Relaxed crystal structures

BaFeF4 (Cmc21), relaxed in PBE:
{"group": "Cmc2_1", "cell": {"a": 4.322, "b": 15.161, "c": 5.794}, "sites": [["Ba", "4a", 0.5, 0.3475, 0.46], ["Fe", "4a", 0, 0.4133, -0.0024], ["F", "4a", 0, 0.3038, 0.1969], ["F", "4a", 0, 0.3272, 0.7231], ["F", "4a", 0, 0.4692, 0.3537], ["F", "4a", 0.5, 0.4148, 0.0075]]}

LiMgFeF6 (P42nm), relaxed in PBE:
{"group": "P4_2nm", "cell": {"a": 4.721, "c": 9.185}, "sites": [["Li", "2a", 0, 0, 0], ["Mg", "2a", 0, 0, 0.3305], ["Fe", "2a", 0, 0, 0.6668], ["F", "4c", 0.1907, 0.1907, 0.503], ["F", "4c", 0.1981, 0.1981, 0.8245], ["F", "4c", 0.2046, 0.2046, 0.1701]]}

Li2MnF4 (Pmn21), relaxed in PBE:
{"group": "Pmn2_1", "cell": {"a": 6.403, "b": 5.905, "c": 5.236}, "sites": [["Li", "4b", 0.2478, 0.3524, 0], ["Mn", "2a", 0, 0.8469, -0.0071], ["F", "4b", 0.2238, 0.6422, 0.8573], ["F", "2a", 0, 0.1775, 0.9353], ["F", "2a", 0.5, 0.2215, 0.872]]}

Li3MnF5 (Cmc21), relaxed in PBE:
{"group": "Cmc2_1", "cell": {"a": 3.12, "b": 26.393, "c": 5.036}, "sites": [["Mn", "4a", 0, 0.2018, 0.25], ["Li", "4a", 0.5, 0.367, 0.1781], ["Li", "4a", 0, 0.4672, 0.1753], ["Li", "4a", 0.5, 0.5694, 0.1744], ["F", "4a", 0, 0.1362, 1.0382], ["F", "4a", 0.5, 0.2383, 0.041], ["F", "4a", 0, 0.3329, 1.0073], ["F", "4a", 0.5, 0.4332, 0.0548], ["F", "4a", 0, 0.5348, 0.0544]]}
